Relaxed structures: MgScSe2I

Hydrostatic pressure was applied to MgScSe2I. The atoms and the lattice relaxed at each pressure.

MgScSe2I (I-4m2), relaxed in optB86b-vdW (VASP):
{"group": "I-4m2", "cell": {"a": 4.283, "c": 16.018}, "sites": [["I", "2c", 0, 0.5, 0.25], ["Mg", "2d", 0, 0.5, 0.75], ["Sc", "2b", 0, 0, 0.5], ["Se", "4f", 0, 0.5, 0.5885]]}

MgScSe2I (I-4m2), at 1.5 GPa, relaxed in r2SCAN (VASP):
{"group": "I-4m2", "cell": {"a": 4.243, "c": 15.935}, "sites": [["I", "2c", 0, 0.5, 0.25], ["Mg", "2d", 0, 0.5, 0.75], ["Sc", "2b", 0, 0, 0.5], ["Se", "4f", 0, 0.5, 0.5893]]}

MgScSe2I (I-4m2), at 1.5 GPa, relaxed in PBEsol (GPAW):
{"group": "I-4m2", "cell": {"a": 4.192, "c": 15.906}, "sites": [["I", "2c", 0, 0.5, 0.25], ["Mg", "2d", 0, 0.5, 0.75], ["Sc", "2b", 0, 0, 0.5], ["Se", "4f", 0, 0.5, 0.5893]]}

MgScSe2I (I-4m2), at 1.5 GPa, relaxed in LDA (SIESTA):
{"group": "I-4m2", "cell": {"a": 4.154, "c": 15.768}, "sites": [["I", "2c", 0, 0.5, 0.25], ["Mg", "2d", 0, 0.5, 0.75], ["Sc", "2b", 0, 0, 0.5], ["Se", "4f", 0, 0.5, 0.5892]]}

MgScSe2I (I-4m2), at 3 GPa, relaxed in r2SCAN (VASP):
{"group": "I-4m2", "cell": {"a": 4.182, "c": 15.924}, "sites": [["I", "2c", 0, 0.5, 0.25], ["Mg", "2d", 0, 0.5, 0.75], ["Sc", "2b", 0, 0, 0.5], ["Se", "4f", 0, 0.5, 0.5902]]}

MgScSe2I (I-4m2), at 3 GPa, relaxed in PBEsol (GPAW):
{"group": "I-4m2", "cell": {"a": 4.13, "c": 15.899}, "sites": [["I", "2c", 0, 0.5, 0.25], ["Mg", "2d", 0, 0.5, 0.75], ["Sc", "2b", 0, 0, 0.5], ["Se", "4f", 0, 0.5, 0.5903]]}

MgScSe2I (I-4m2), at 3 GPa, relaxed in LDA (SIESTA):
{"group": "I-4m2", "cell": {"a": 4.099, "c": 15.76}, "sites": [["I", "2c", 0, 0.5, 0.25], ["Mg", "2d", 0, 0.5, 0.75], ["Sc", "2b", 0, 0, 0.5], ["Se", "4f", 0, 0.5, 0.5901]]}

MgScSe2I (I-4m2), at 4.5 GPa, relaxed in r2SCAN (VASP) (doubtful):
{"group": "I-4m2", "cell": {"a": 4.128, "c": 15.911}, "sites": [["I", "2c", 0, 0.5, 0.25], ["Mg", "2d", 0, 0.5, 0.75], ["Sc", "2b", 0, 0, 0.5], ["Se", "4f", 0, 0.5, 0.5911]]}

MgScSe2I (I-4m2), at 4.5 GPa, relaxed in PBEsol (GPAW):
{"group": "I-4m2", "cell": {"a": 4.076, "c": 15.887}, "sites": [["I", "2c", 0, 0.5, 0.25], ["Mg", "2d", 0, 0.5, 0.75], ["Sc", "2b", 0, 0, 0.5], ["Se", "4f", 0, 0.5, 0.5912]]}

MgScSe2I (I-4m2), at 4.5 GPa, relaxed in LDA (SIESTA):
{"group": "I-4m2", "cell": {"a": 4.048, "c": 15.754}, "sites": [["I", "2c", 0, 0.5, 0.25], ["Mg", "2d", 0, 0.5, 0.75], ["Sc", "2b", 0, 0, 0.5], ["Se", "4f", 0, 0.5, 0.5909]]}

MgScSe2I (I-4m2), at 6 GPa, relaxed in r2SCAN (VASP) (doubtful):
{"group": "I-4m2", "cell": {"a": 4.08, "c": 15.899}, "sites": [["I", "2c", 0, 0.5, 0.25], ["Mg", "2d", 0, 0.5, 0.75], ["Sc", "2b", 0, 0, 0.5], ["Se", "4f", 0, 0.5, 0.5918]]}

MgScSe2I (I-4m2), at 6 GPa, relaxed in PBEsol (GPAW):
{"group": "I-4m2", "cell": {"a": 4.027, "c": 15.875}, "sites": [["I", "2c", 0, 0.5, 0.25], ["Mg", "2d", 0, 0.5, 0.75], ["Sc", "2b", 0, 0, 0.5], ["Se", "4f", 0, 0.5, 0.592]]}

MgScSe2I (I-4m2), at 6 GPa, relaxed in optB86b-vdW (VASP):
{"group": "I-4m2", "cell": {"a": 4.047, "c": 15.961}, "sites": [["I", "2c", 0, 0.5, 0.25], ["Mg", "2d", 0, 0.5, 0.75], ["Sc", "2b", 0, 0, 0.5], ["Se", "4f", 0, 0.5, 0.5922]]}

MgScSe2I (I-4m2), at 6 GPa, relaxed in LDA (SIESTA):
{"group": "I-4m2", "cell": {"a": 4.004, "c": 15.744}, "sites": [["I", "2c", 0, 0.5, 0.25], ["Mg", "2d", 0, 0.5, 0.75], ["Sc", "2b", 0, 0, 0.5], ["Se", "4f", 0, 0.5, 0.5917]]}
